Relaxed point defects in InGa5S2Se4 (Cm)

Each is one defect in a periodic cell, named by the atoms that it adds and removes. Nearby atoms may have rearranged, and its site needn't be the most stable one. Unless it was free, the lattice is the bulk crystal's, which may come from another functional.

One S vacancy (Ga20In4S7Se16, charge +1, atomic moments summing to 0.5 μB), relaxed in r2SCAN+rVV10:
47
Lattice="-8.2685 5.6106 -0.0348 -2.1165 3.7404 9.4956 8.2685 9.351 0.0348" pbc="T T T"
S -5.625 7.69 0.713
S 2.704 13.087 0.736
In -7.231 5.67 0.844
S 2.647 9.141 0.782
In 1.045 11.151 0.913
In 0.987 4.019 0.956
In 1.004 7.19 0.976
Ga -4.802 7.512 2.896
Ga 3.502 13.072 2.917
Se -3.205 5.628 3.012
Ga 3.466 9.283 2.961
Se 5.062 11.158 3.046
Se -3.184 9.375 3.05
Ga -4.804 11.2 3.081
Se -3.186 13.025 3.057
Se -0.056 3.704 3.428
Se -0.039 7.521 3.449
Se 0.101 11.213 3.438
Se 0.08 14.955 3.395
Ga 1.228 5.608 4.199
Ga -6.855 7.497 4.189
Ga 1.474 13.105 4.237
Ga 1.431 9.334 4.281
Ga -3.43 5.612 5.442
Ga -3.372 9.35 5.499
Ga 4.848 11.204 5.473
Ga -3.361 13.09 5.504
Se -2.087 3.745 6.316
Se -2.032 14.975 6.333
Se -2.055 7.472 6.366
Se -2.016 11.218 6.385
Se -7.049 7.514 6.638
Se -7.012 11.245 6.625
Ga -5.448 9.355 6.722
Se 1.252 13.115 6.689
Ga -5.45 5.645 6.75
Se 1.25 9.352 6.756
Ga 2.837 11.233 6.799
Ga -5.412 13.105 6.766
Ga -3.064 7.505 8.617
Ga -3.048 11.181 8.629
Ga -2.984 14.959 8.636
Ga 5.252 13.106 8.657
S -4.459 5.626 8.896
S -4.502 9.351 8.886
S 3.834 11.213 8.929
S -4.422 13.075 8.91

One S vacancy (Ga20In4S7Se16, charge -3, atomic moments summing to 0.6 μB), relaxed in r2SCAN+rVV10:
47
Lattice="-8.2685 5.6106 -0.0348 -2.1165 3.7404 9.4956 8.2685 9.351 0.0348" pbc="T T T"
S 2.689 5.553 0.725
S -5.768 7.437 0.726
S 2.753 9.359 0.717
S 2.935 13.049 0.74
In 0.739 3.724 0.84
In -7.461 5.42 0.755
In 1.058 7.466 0.828
In 1.091 11.329 0.84
Ga -4.839 7.402 2.848
Ga 3.542 9.34 2.901
Ga -4.79 11.181 2.852
Ga 3.589 13.078 2.928
Se -3.226 9.301 3.031
Se -3.157 13.05 3.02
Se -3.123 5.613 3.054
Se 5.174 11.17 3.069
Se 0.091 7.478 3.349
Se 0.146 11.239 3.364
Se 0.093 3.682 3.521
Se 0.111 14.926 3.501
Ga 1.446 5.59 4.197
Ga 1.475 9.352 4.161
Ga -6.767 7.416 4.306
Ga 1.558 13.128 4.263
Ga -3.393 13.11 5.444
Ga -3.42 5.649 5.543
Ga -3.431 9.306 5.484
Ga 4.934 11.254 5.524
Se -2.076 11.234 6.307
Se -2.043 3.731 6.401
Se -2.019 7.561 6.387
Se -2.024 14.947 6.353
Se 1.222 5.691 6.633
Se 1.239 9.378 6.596
Se -6.955 7.482 6.728
Ga -5.439 13.134 6.722
Se 1.351 13.127 6.672
Ga -5.475 9.397 6.781
Ga 2.859 11.23 6.771
Ga -5.108 5.628 7.349
Ga -3.532 7.335 8.64
Ga -3.028 11.274 8.611
Ga -3.011 14.989 8.633
Ga 4.791 13.334 8.678
S -4.564 9.591 8.905
S 3.725 11.08 8.916
S -4.46 13.129 8.853

One interstitial In atom (Ga20In5S8Se16, charge +1), loosely relaxed in r2SCAN+rVV10:
49
Lattice="-8.2685 5.6106 -0.0348 -2.1165 3.7404 9.4956 8.2685 9.351 0.0348" pbc="T T T"
S 2.679 9.314 0.649
S 2.724 13.103 0.707
S -5.589 7.521 0.755
In 1.028 11.238 0.832
In -7.253 5.615 0.87
S 2.627 5.586 0.953
In 0.928 7.513 1.02
In 0.886 3.675 1.055
Ga 3.573 9.348 2.8
Ga -4.789 7.457 2.934
Ga 3.501 13.059 2.893
Se -3.186 5.586 3.045
Ga -4.718 11.205 3.049
Se 5.155 11.221 3.013
Se -3.117 13.08 2.989
Se -3.162 9.309 3.111
Se 0.051 11.2 3.348
Se 0.068 14.949 3.417
Se 0.049 7.477 3.526
Se 0.047 3.751 3.561
Ga 1.509 9.375 4.033
Ga -6.827 7.462 4.241
Ga 1.446 13.064 4.175
Ga 1.464 5.618 4.321
Ga -3.519 5.491 5.439
Ga 4.979 11.266 5.439
Ga -3.408 13.165 5.381
Ga -3.532 9.323 5.501
Se -2.051 14.966 6.33
Se -2.016 3.784 6.38
Se -2.248 7.39 6.409
Se -2.188 11.231 6.369
Se 1.533 9.431 6.47
Se 1.175 13.053 6.621
Se -7.081 7.478 6.681
Se -7.053 11.291 6.735
Ga 2.964 11.4 6.723
Ga -5.362 13.034 6.748
Ga -5.528 5.581 6.769
Ga -5.526 9.358 6.843
In -0.729 9.3 7.914
Ga -3.042 14.986 8.62
Ga -3.118 11.244 8.73
Ga 5.231 13.102 8.696
Ga -3.164 7.419 8.754
S -4.584 5.531 8.906
S 3.79 11.234 8.895
S -4.518 13.151 8.903
S -4.543 9.352 8.969

One interstitial In atom (Ga20In5S8Se16, charge +3), loosely relaxed in r2SCAN+rVV10:
49
Lattice="-8.2685 5.6106 -0.0348 -2.1165 3.7404 9.4956 8.2685 9.351 0.0348" pbc="T T T"
S 2.841 9.326 0.629
S 2.722 5.579 0.748
In 1.123 11.19 0.722
S 2.747 13.103 0.739
S -5.585 7.49 0.754
In 1.112 7.497 0.771
In -7.267 5.593 0.889
In 0.995 3.737 0.985
Ga 3.875 9.349 2.696
Ga -4.841 7.37 2.941
Ga -4.76 11.261 2.892
Ga 3.57 13.058 2.901
Se 5.296 11.278 3.03
Se -3.007 12.973 2.988
Se -3.146 5.614 3.062
Se -3.241 9.298 3.165
Se 0.326 7.538 3.428
Se 0.308 11.131 3.397
Se 0.057 14.908 3.437
Se 0.06 3.763 3.496
Ga 1.966 9.363 4.133
Ga 1.509 5.533 4.333
Ga -6.889 7.459 4.258
Ga 1.541 13.148 4.252
In -0.952 9.345 4.973
Ga -3.512 5.524 5.448
Ga -3.468 13.172 5.364
Ga -3.954 9.324 5.519
Ga 4.95 11.234 5.452
Se -2.073 14.926 6.324
Se -2.06 3.784 6.374
Se -2.34 7.548 6.4
Se -2.36 11.166 6.367
Se 1.348 9.398 6.56
Se 1.07 5.726 6.742
Se -7.216 7.423 6.708
Se 1.211 13.081 6.668
Ga -5.516 5.637 6.806
Ga 2.911 11.349 6.754
Ga -5.444 13.02 6.769
Ga -5.812 9.356 7.017
Ga -3.049 14.965 8.608
Ga 5.233 13.103 8.7
Ga -3.149 7.514 8.838
Ga -3.157 11.201 8.783
S -4.521 5.604 8.92
S 3.799 11.21 8.909
S -4.508 13.111 8.91
S -4.615 9.37 9.022

One interstitial In atom (Ga20In5S8Se16, charge -1), relaxed in r2SCAN+rVV10:
49
Lattice="-8.2685 5.6106 -0.0348 -2.1165 3.7404 9.4956 8.2685 9.351 0.0348" pbc="T T T"
In -7.307 5.634 0.641
S -5.501 7.503 0.647
In 1.035 3.721 0.825
S 2.693 5.597 0.813
S 2.696 13.05 0.763
In 1.021 7.459 0.93
S 2.767 9.321 0.899
In 1.021 11.19 0.976
In 5.905 9.075 1.069
Ga -4.759 7.484 2.823
Se -3.179 5.601 2.914
Ga 3.469 13.097 2.948
Se -3.153 9.367 3.007
Ga -4.835 11.147 2.958
Ga 3.381 9.333 3.16
Se 5.025 11.168 3.223
Se 0.034 3.726 3.315
Se -3.282 13.042 3.263
Se 0.033 7.486 3.428
Se 0.125 14.937 3.413
Se 0.066 11.258 3.501
Ga -6.809 7.506 4.109
Ga 1.372 5.591 4.22
Ga 1.487 13.11 4.325
Ga 1.333 9.363 4.385
Ga -3.318 5.665 5.345
Ga -3.35 9.42 5.424
Ga 4.936 11.321 5.675
Ga -3.403 13.132 5.681
Se -1.808 3.888 6.063
Se -1.977 7.565 6.219
Se -1.977 11.262 6.369
Se -2.042 15.005 6.542
Se -6.984 7.573 6.552
Se -7.039 11.258 6.629
Ga -5.358 5.733 6.659
Ga -5.397 9.429 6.7
Se 1.295 9.454 6.774
Se 1.36 13.187 6.783
Ga -5.482 13.145 6.867
Ga 3.092 11.434 7.233
Ga 5.111 13.099 8.225
Ga -2.912 7.613 8.507
Ga -2.967 11.16 8.632
S -4.369 5.893 8.739
S -4.422 9.372 8.831
Ga -3.088 14.784 8.81
S -4.454 12.874 8.969
S 3.324 10.387 9.278

One interstitial In atom (Ga20In5S8Se16, charge -3), relaxed in r2SCAN+rVV10:
49
Lattice="-8.2685 5.6106 -0.0348 -2.1165 3.7404 9.4956 8.2685 9.351 0.0348" pbc="T T T"
In -7.117 5.648 0.588
S -5.449 7.623 0.636
S 2.887 13.11 0.692
In 1.029 3.802 0.772
S 2.598 5.751 0.805
In 0.885 7.646 0.925
S 2.448 9.581 0.909
In 6.482 8.192 1.115
In 0.618 11.763 1.061
Ga -4.701 7.569 2.806
Se -3.147 5.665 2.927
Ga -4.936 11.186 2.942
Ga 3.577 13.068 2.867
Se -3.148 9.48 3.026
Ga 3.277 9.468 3.043
Se 5.109 11.133 3.056
Se 0.005 3.686 3.255
Se -3.483 13.103 3.278
Se 0.326 14.93 3.319
Se 0.003 7.512 3.441
Se 0.013 11.309 3.708
Ga -6.755 7.531 4.073
Ga 1.281 5.575 4.198
Ga 1.627 13.032 4.324
Ga 1.329 9.404 4.471
Ga -3.339 5.65 5.346
Ga -3.427 9.443 5.44
Ga 5.003 11.267 5.521
Ga -3.573 13.213 5.726
Se -1.792 3.908 6.034
Se -2.06 7.57 6.214
Se -1.99 14.951 6.345
Se -2.168 11.301 6.448
Se -7.022 7.497 6.512
Se -7.109 11.172 6.588
Ga -5.359 5.69 6.674
Ga -5.474 9.375 6.694
Se 0.952 9.272 6.786
Se 1.48 13.092 6.787
Ga 2.601 7.564 6.973
Ga 3.532 11.748 7.364
Ga 5.301 13.234 8.358
Ga -2.969 7.574 8.505
Ga -3.166 11.126 8.705
Ga -3.065 14.445 8.746
S -4.352 5.795 8.764
S -4.543 9.258 8.839
S 3.273 10.172 8.954
S -4.791 12.682 9.034

One interstitial In atom (Ga20In5S8Se16, charge +2, atomic moments summing to 0.7 μB), loosely relaxed in r2SCAN+rVV10:
49
Lattice="-8.2685 5.6106 -0.0348 -2.1165 3.7404 9.4956 8.2685 9.351 0.0348" pbc="T T T"
S -5.603 7.529 0.745
S 2.668 9.304 0.661
S 2.737 13.102 0.718
S 2.565 5.581 0.847
In -7.242 5.606 0.879
In 1.033 11.247 0.852
In 0.903 7.526 1.02
In 0.856 3.654 1.068
Ga 3.574 9.343 2.805
Ga -4.801 7.455 2.925
Ga 3.52 13.062 2.901
Ga -4.736 11.195 2.995
Se 5.156 11.207 3.021
Se -3.123 13.058 2.977
Se -3.172 5.603 3.056
Se -3.173 9.313 3.103
Se 0.053 11.214 3.377
Se 0.063 14.941 3.418
Se 0.017 7.488 3.517
Se 0.015 3.737 3.559
Ga 1.491 9.373 4.016
Ga -6.839 7.454 4.235
Ga 1.464 13.08 4.183
Ga 1.425 5.614 4.262
Ga -3.493 5.497 5.448
Ga 4.984 11.263 5.439
Ga -3.363 13.175 5.371
Ga -3.558 9.331 5.493
Se -2.041 14.969 6.334
Se -2.014 3.788 6.387
Se -2.179 11.198 6.419
Se -2.229 7.467 6.466
Se 1.618 9.387 6.469
Se 1.208 13.076 6.632
Se -7.103 7.47 6.678
Se -7.064 11.285 6.684
Ga -5.509 5.619 6.796
Ga -5.56 9.343 6.83
Ga 2.984 11.422 6.751
Ga -5.317 12.95 6.764
In -0.613 9.322 7.803
Ga -3.032 14.987 8.629
Ga 5.241 13.102 8.714
Ga -3.207 7.453 8.793
Ga -3.155 11.218 8.757
S -4.572 5.548 8.927
S 3.795 11.233 8.914
S -4.516 13.135 8.917
S -4.602 9.361 8.969

One interstitial In atom (Ga20In5S8Se16, charge -2, atomic moments summing to 0.5 μB), relaxed in r2SCAN+rVV10:
49
Lattice="-8.2685 5.6106 -0.0348 -2.1165 3.7404 9.4956 8.2685 9.351 0.0348" pbc="T T T"
In -7.119 5.716 0.577
S -5.408 7.63 0.65
S 2.768 13.08 0.702
In 1.016 3.759 0.814
S 2.609 5.686 0.815
In 0.922 7.562 0.93
S 2.519 9.498 0.857
In 0.756 11.487 1.006
In -1.631 13.664 1.154
Ga -4.7 7.565 2.833
Se -3.166 5.641 2.937
Ga 3.55 13.067 2.879
Se -3.129 9.46 3.033
Ga 3.29 9.451 3.038
Ga -4.922 11.153 2.955
Se 5.09 11.133 3.082
Se -3.473 13.098 3.236
Se -0.004 3.693 3.295
Se 0.296 14.969 3.33
Se -0.006 7.5 3.425
Se 0.027 11.307 3.603
Ga -6.756 7.551 4.106
Ga 1.287 5.58 4.215
Ga 1.586 13.075 4.303
Ga 1.317 9.389 4.423
Ga -3.349 5.635 5.367
Ga -3.406 9.431 5.442
Ga 4.953 11.297 5.547
Ga -3.567 13.158 5.677
Se -1.811 3.891 6.075
Se -2.062 7.553 6.241
Se -2.113 11.295 6.396
Se -2.065 14.95 6.418
Se -7.014 7.532 6.54
Se -7.112 11.189 6.615
Ga -5.378 5.71 6.691
Se 0.99 9.3 6.745
Ga -5.456 9.402 6.7
Se 1.402 13.14 6.76
Ga 2.608 7.56 6.913
Ga 3.439 11.814 7.352
Ga 5.232 13.262 8.392
Ga -2.977 7.566 8.534
Ga -3.088 11.128 8.663
Ga -3.156 14.661 8.696
S -4.41 5.818 8.807
S -4.509 9.306 8.844
S 3.177 10.269 8.987
S -4.618 12.797 8.961

One interstitial Ga atom (Ga21In4S8Se16, charge +3), relaxed in r2SCAN+rVV10:
49
Lattice="-8.2685 5.6106 -0.0348 -2.1165 3.7404 9.4956 8.2685 9.351 0.0348" pbc="T T T"
S 2.74 5.638 0.743
S -5.523 7.454 0.698
S 2.791 9.43 0.775
Ga 4.242 11.202 0.77
S 2.797 12.997 0.797
In 1.078 3.739 0.943
In -7.311 5.74 0.903
In 0.898 7.331 0.911
In 0.861 11.204 0.952
Ga -4.741 7.477 2.913
Ga -4.755 11.185 2.914
Se -3.14 9.326 3.028
Se -3.139 13.05 3.045
Se -3.127 5.592 3.056
Ga 3.49 9.224 3.098
Se 5.14 11.174 3.065
Ga 3.507 13.152 3.114
Se 0.066 3.728 3.419
Se 0.054 7.459 3.425
Se 0.082 14.954 3.424
Se 0.012 11.206 3.46
Ga 1.463 5.601 4.24
Ga -6.8 7.509 4.196
Ga 1.375 9.342 4.264
Ga 1.38 13.059 4.255
Ga -3.402 9.357 5.446
Ga -3.352 5.641 5.474
Ga -3.413 13.073 5.468
Ga 4.812 11.207 5.664
Se -2.049 3.736 6.358
Se -2.047 7.504 6.37
Se -2.056 11.235 6.359
Se -2.052 14.962 6.35
Ga -5.491 5.649 6.583
Se -7.041 7.52 6.648
Se -7.048 11.238 6.64
Ga -5.439 9.39 6.735
Se 1.173 9.351 6.693
Ga -5.471 13.099 6.735
Se 1.181 13.14 6.693
Ga 2.69 11.228 6.818
Ga -3.081 11.281 8.584
Ga 5.273 12.915 8.646
Ga -3.086 14.917 8.596
Ga -2.935 7.682 8.663
S -4.404 5.616 8.783
S -4.488 9.403 8.905
S 3.753 11.186 8.923
S -4.519 13.097 8.893

One interstitial Ga atom (Ga21In4S8Se16, charge -1), loosely relaxed in r2SCAN+rVV10:
49
Lattice="-8.2685 5.6106 -0.0348 -2.1165 3.7404 9.4956 8.2685 9.351 0.0348" pbc="T T T"
S 2.681 13.093 0.61
In -7.278 5.607 0.736
S -5.587 7.453 0.689
S 2.67 9.351 0.683
In 0.862 11.231 0.672
In 1.038 3.732 0.836
S 2.805 5.584 0.775
Ga -2.479 10.75 0.787
In 1.048 7.45 0.869
Ga 3.474 13.097 2.775
Se -3.171 5.619 2.913
Ga -4.812 7.438 2.861
Ga 3.492 9.361 2.864
Se 5.084 11.242 2.901
Ga -4.816 11.215 2.993
Se -3.22 9.317 3.12
Se -3.193 13.058 3.062
Se 0.062 3.775 3.339
Se 0.029 14.981 3.276
Se 0.101 7.511 3.393
Se 0.097 11.197 3.367
Ga -6.87 7.494 4.102
Ga 1.437 13.128 4.08
Ga 1.501 9.371 4.233
Ga 1.408 5.638 4.269
Ga -3.365 5.689 5.334
Ga 4.923 11.292 5.334
Ga -3.324 13.217 5.524
Ga -3.382 9.405 5.553
Se -1.841 15.139 6.075
Se -1.999 3.839 6.161
Se -1.975 7.525 6.261
Se -2.037 11.281 6.437
Se -7.029 7.556 6.542
Se 1.259 13.22 6.52
Ga -5.406 5.714 6.616
Se -6.932 11.349 6.62
Ga 2.881 11.378 6.642
Ga -5.458 9.429 6.749
Se 1.351 9.461 6.686
Ga -5.13 13.375 7.134
Ga -3.225 15.041 8.194
Ga -2.95 7.436 8.531
Ga 5.321 13.241 8.484
S -4.431 5.669 8.747
Ga -3.064 11.051 8.709
S 3.85 11.531 8.736
S -4.438 9.152 8.856
S -4.934 12.256 9.175

One interstitial Ga atom (Ga21In4S8Se16, charge -3), loosely relaxed in r2SCAN+rVV10:
49
Lattice="-8.2685 5.6106 -0.0348 -2.1165 3.7404 9.4956 8.2685 9.351 0.0348" pbc="T T T"
In -7.281 5.546 0.613
S -5.56 7.57 0.659
S 3.455 9.268 0.68
S 2.605 12.871 0.779
In 0.977 3.826 0.862
S 2.506 5.782 0.868
Ga 5.841 8.695 0.899
In 0.973 7.92 0.96
In 0.963 10.832 1.015
Ga -4.809 7.52 2.817
Se -3.25 5.613 2.922
Ga 3.471 9.345 2.948
Ga -4.88 11.236 2.947
Ga 3.469 13.01 2.915
Se -3.217 9.397 3
Se 5.12 11.175 3.19
Se -3.218 13.028 3.222
Se 0.137 14.927 3.347
Se 0.006 3.743 3.363
Se -0.025 7.494 3.483
Se 0.026 11.271 3.551
Ga -6.847 7.493 4.106
Ga 1.336 5.637 4.244
Ga 1.398 9.363 4.244
Ga 1.485 13.087 4.294
Ga -3.388 5.656 5.365
Ga -3.419 9.432 5.421
Ga 4.923 11.313 5.626
Ga -3.405 13.109 5.642
Se -1.884 3.91 6.119
Se -2.066 7.569 6.253
Se -2.029 11.222 6.371
Se -2.07 14.996 6.492
Se -7.043 7.553 6.554
Se 1.345 9.447 6.641
Ga -5.404 5.723 6.712
Se 1.19 5.663 6.693
Ga -5.472 9.432 6.696
Se 1.317 13.191 6.745
Ga -5.479 13.145 6.841
Ga 3.163 11.573 7.274
Ga 5.092 13.137 8.392
Ga -2.999 7.62 8.551
Ga -2.984 11.101 8.685
S -4.408 5.849 8.802
S -4.552 9.35 8.824
Ga -3.112 14.895 8.831
S -4.463 12.889 8.92
S 3.162 10.339 9.22

One interstitial Ga atom (Ga21In4S8Se16, charge +2, atomic moments summing to 0.7 μB), loosely relaxed in r2SCAN+rVV10:
49
Lattice="-8.2685 5.6106 -0.0348 -2.1165 3.7404 9.4956 8.2685 9.351 0.0348" pbc="T T T"
S 2.561 5.58 0.736
S -5.587 7.518 0.736
S 2.672 9.307 0.69
S 2.735 13.094 0.731
In -7.238 5.604 0.881
In 1.028 11.24 0.871
In 0.884 3.658 1.032
In 0.912 7.515 0.99
Ga 3.557 9.331 2.838
Ga -4.787 7.456 2.919
Ga -4.754 11.19 2.923
Ga 3.521 13.064 2.914
Se 5.139 11.196 3.039
Se -3.133 13.053 2.993
Se -3.159 5.603 3.056
Se -3.164 9.323 3.085
Se 0.053 11.224 3.395
Se 0.063 14.943 3.419
Se 0.027 3.73 3.527
Se 0.022 7.483 3.495
Ga 1.471 9.373 4.055
Ga 1.426 5.609 4.233
Ga -6.833 7.455 4.222
Ga 1.466 13.09 4.195
Ga -3.372 13.156 5.394
Ga -3.456 5.523 5.453
Ga -3.518 9.342 5.488
Ga 4.941 11.236 5.451
Se -2.053 14.961 6.343
Se -2.04 3.764 6.381
Se -2.162 7.507 6.499
Se 1.517 9.385 6.522
Se -2.14 11.187 6.45
Se 1.23 13.111 6.646
Se -7.088 7.48 6.667
Se -7.056 11.264 6.657
Ga -5.48 5.649 6.801
Ga -5.533 9.343 6.814
Ga 2.943 11.396 6.78
Ga -5.354 12.969 6.783
Ga -0.662 9.341 7.742
Ga -3.039 14.981 8.643
Ga 5.239 13.101 8.717
Ga -3.19 7.464 8.802
Ga -3.158 11.211 8.764
S -4.558 5.56 8.931
S 3.79 11.232 8.932
S -4.522 13.127 8.925
S -4.603 9.356 8.964

One interstitial Ga atom (Ga21In4S8Se16, charge -2, atomic moments summing to 0.6 μB), relaxed in r2SCAN+rVV10:
49
Lattice="-8.2685 5.6106 -0.0348 -2.1165 3.7404 9.4956 8.2685 9.351 0.0348" pbc="T T T"
In -7.372 5.565 0.698
S -5.593 7.497 0.658
S 2.564 5.676 0.828
Ga 5.695 8.79 0.848
S 3.143 9.284 0.788
S 2.605 12.969 0.784
In 0.974 3.763 0.856
In 1.002 7.723 0.915
In 1.009 10.952 0.965
Ga -4.809 7.492 2.816
Se -3.225 5.609 2.935
Ga -4.856 11.203 2.929
Ga 3.471 13.044 2.935
Se -3.206 9.37 2.984
Ga 3.482 9.337 3.076
Se 5.105 11.181 3.19
Se -3.207 13.029 3.195
Se 0.006 3.742 3.361
Se 0.02 7.502 3.431
Se 0.094 14.93 3.411
Se 0.068 11.246 3.504
Ga -6.848 7.5 4.118
Ga 1.357 5.623 4.223
Ga 1.397 9.359 4.302
Ga 1.479 13.093 4.306
Ga -3.37 5.659 5.374
Ga -3.403 9.42 5.405
Ga 4.948 11.331 5.643
Ga -3.395 13.116 5.622
Se -1.865 3.916 6.159
Se -2.037 7.57 6.237
Se -2.002 11.233 6.335
Se -2.058 14.996 6.498
Se -7.031 7.569 6.563
Se -7.057 11.279 6.633
Ga -5.403 5.733 6.701
Ga -5.448 9.435 6.692
Se 1.33 9.453 6.683
Ga -5.476 13.154 6.819
Se 1.321 13.186 6.762
Ga 3.16 11.557 7.268
Ga 5.069 13.156 8.395
Ga -2.975 7.623 8.531
Ga -2.97 11.15 8.616
S -4.422 5.885 8.792
S -4.484 9.385 8.817
Ga -3.104 14.85 8.8
S -4.454 12.894 8.91
S 3.202 10.346 9.247

One interstitial Se atom (Ga20In4S8Se17, charge +2), loosely relaxed in r2SCAN+rVV10:
49
Lattice="-8.2685 5.6106 -0.0348 -2.1165 3.7404 9.4956 8.2685 9.351 0.0348" pbc="T T T"
In -7.074 5.601 0.696
S 2.693 5.61 0.711
S -5.534 7.548 0.67
S 2.777 13.041 0.717
S 2.723 9.37 0.764
In 0.955 3.766 0.867
In 1.013 7.508 0.901
In 1.005 11.226 0.923
Se -1.43 14.005 1.729
Ga -4.749 7.457 2.849
Ga -4.841 11.099 2.845
Ga 3.528 13.091 2.927
Se -3.168 5.608 3.043
Se -3.168 9.338 3.037
Ga 3.391 9.463 2.97
Se 5.095 11.214 3.145
Se -3.367 13.118 3.169
Se 0.224 14.976 3.338
Se 0.042 3.808 3.426
Se 0.028 7.516 3.412
Se 0.026 11.236 3.428
Ga 1.402 5.696 4.234
Ga -6.758 7.701 4.242
Ga 1.488 13.015 4.221
Ga 1.367 9.374 4.267
Ga -3.414 5.638 5.473
Ga -3.405 9.365 5.471
Ga 4.871 11.22 5.566
Ga -3.37 13.102 5.637
Se -2.051 3.765 6.361
Se -2.074 7.501 6.364
Se -2.043 11.214 6.389
Se -2.008 14.985 6.369
Se -7.052 7.525 6.644
Se -7.036 11.276 6.628
Ga -5.466 5.638 6.734
Se 1.191 9.38 6.706
Se 1.205 13.13 6.65
Ga -5.447 9.404 6.75
Ga 2.76 11.243 6.761
Ga -5.485 13.141 6.809
Ga -3.097 7.51 8.626
Ga 5.17 13.151 8.631
Ga -3.055 11.218 8.674
Ga -3.002 14.933 8.654
S -4.522 5.631 8.89
S -4.524 9.372 8.896
S 3.809 11.197 8.896
S -4.483 13.106 8.916

One interstitial Se atom (Ga20In4S8Se17, charge +4), loosely relaxed in r2SCAN+rVV10:
49
Lattice="-8.2685 5.6106 -0.0348 -2.1165 3.7404 9.4956 8.2685 9.351 0.0348" pbc="T T T"
S 2.704 5.618 0.719
S -5.505 7.476 0.65
S 2.742 12.991 0.743
In -7.16 5.611 0.763
S 2.639 9.399 0.808
In 1.017 3.71 0.851
In 0.976 7.433 0.856
In 0.916 11.244 0.857
Ga -4.133 3.584 2.454
Ga 4.109 9.497 2.471
Se 5.852 11.181 2.651
Ga -4.746 7.475 2.829
Ga -4.8 11.172 2.854
Se -3.09 5.615 3.043
Se -3.168 9.336 3.014
Se -3.179 13.059 3.047
Se 0.155 3.725 3.406
Se 0.078 7.411 3.404
Se -0.301 11.226 3.356
Se 0.286 14.912 3.378
Ga -6.698 7.522 4.235
Ga 1.507 5.575 4.295
Ga 0.649 9.379 4.507
Ga 0.837 12.965 4.539
Se 3.065 11.3 4.574
Ga 5.508 11.263 5.116
Ga -3.49 5.582 5.444
Ga -3.52 9.337 5.428
Ga -3.562 13.115 5.454
Se -1.984 3.806 6.285
Se -2.169 7.469 6.301
Se -2.215 11.257 6.337
Se -2.099 14.932 6.29
Se -7.075 7.493 6.645
Ga -5.525 5.616 6.737
Se -7.105 11.237 6.666
Ga 2.702 7.487 6.821
Ga -5.5 9.372 6.796
Se 0.922 9.29 6.876
Se 0.924 13.228 6.922
Ga 2.296 11.258 7.02
Ga -3.054 7.5 8.614
Ga -3.126 11.232 8.641
Ga 5.262 13.102 8.594
Ga -3.125 14.948 8.56
S 3.773 11.243 8.738
S -4.472 5.571 8.817
S -4.52 9.342 8.918
S -4.545 13.13 8.893

One interstitial Se atom (Ga20In4S8Se17, charge -2), relaxed in r2SCAN+rVV10:
49
Lattice="-8.2685 5.6106 -0.0348 -2.1165 3.7404 9.4956 8.2685 9.351 0.0348" pbc="T T T"
S -5.231 7.819 0.729
S 2.619 5.679 0.757
S 2.532 9.509 0.794
S 3.058 12.844 0.792
In 1.03 3.655 0.931
In 0.98 7.592 0.937
In 0.822 11.746 0.987
Se -0.056 14.643 1.059
Ga -4.77 7.48 2.904
Ga 3.422 9.4 2.902
Ga -4.795 11.239 2.887
Ga 3.466 13.089 2.997
Se -3.157 5.6 3.072
Se -3.172 9.39 3.141
Se -3.227 13.127 3.079
Se 5.081 11.182 3.2
Se 0.083 3.724 3.436
Se -0.002 7.497 3.432
Se 0.017 11.31 3.514
Se -0.097 15.011 4.048
Ga 1.432 5.648 4.184
Ga -6.82 7.418 4.194
Ga 1.389 9.392 4.207
Ga 1.401 13.2 4.313
Ga -3.496 5.595 5.461
Ga -3.422 9.393 5.532
Ga -3.433 13.153 5.512
Ga 4.718 11.14 5.563
Se -2.253 3.69 6.391
Se -2.131 7.463 6.387
Se -2.107 11.273 6.422
Se -7.036 11.263 6.597
Se -2.159 14.986 6.551
Se -6.991 7.553 6.656
Se 1.082 9.307 6.65
Ga -5.514 5.626 6.751
Ga 2.78 7.534 6.782
Ga -5.441 9.392 6.813
Ga 2.657 11.151 6.788
Se 1.204 13.086 6.77
Ga 4.898 12.97 8.647
Ga -3.049 7.427 8.697
Ga -3.074 11.272 8.72
Ga -3.196 14.994 8.776
S -4.573 5.632 8.877
In -8.258 9.375 8.898
S -4.461 9.353 8.948
S 3.462 11.127 8.931
S -4.575 13.084 8.928

One interstitial Se atom (Ga20In4S8Se17, charge -4), loosely relaxed in r2SCAN+rVV10:
49
Lattice="-8.2685 5.6106 -0.0348 -2.1165 3.7404 9.4956 8.2685 9.351 0.0348" pbc="T T T"
In -7.024 5.612 0.721
S -5.41 7.581 0.734
S 2.596 9.296 0.699
In 0.935 3.681 0.808
In 0.939 7.361 0.828
In 1.038 11.304 0.808
S 2.865 13.05 0.806
S 2.631 5.557 0.895
Ga -4.733 7.507 2.882
Ga 3.357 9.324 2.916
Se -3.22 5.582 3.049
Se -3.164 9.388 3.037
Ga -4.816 11.203 3.004
Ga 3.496 13.048 2.987
Se 5.004 11.124 3.118
Se -3.291 13.114 3.205
Se -0.024 7.397 3.318
Se 0.005 11.248 3.285
Se 0.131 14.949 3.308
Se 0.112 3.711 3.356
Ga -6.797 7.468 4.132
Ga 1.285 9.312 4.142
Ga 1.415 13.057 4.218
Ga 1.389 5.601 4.284
Ga -3.442 9.323 5.442
Ga -3.455 5.55 5.508
Ga 4.793 11.212 5.583
Ga -3.532 13.17 5.719
Se -1.901 3.701 5.936
Se -2.095 7.454 6.211
Se -2.109 11.217 6.279
Se 0.916 9.299 6.449
Se -2.003 15.018 6.36
Se -7.071 7.452 6.533
Se 1.157 13.04 6.644
Se -7.033 11.21 6.673
Ga -5.462 9.292 6.766
Ga -5.491 5.53 6.912
Ga 2.786 11.161 7.009
Ga -5.463 13.222 7.201
Ga -2.34 4.473 8.261
Ga -3.046 6.847 8.541
Ga -3 10.8 8.56
Ga -2.885 15.77 8.606
S -4.341 8.939 8.762
Se 3.094 9.558 8.814
S 4.364 12.245 8.794
S -5.098 5.793 9.089
S -4.475 12.317 9.131
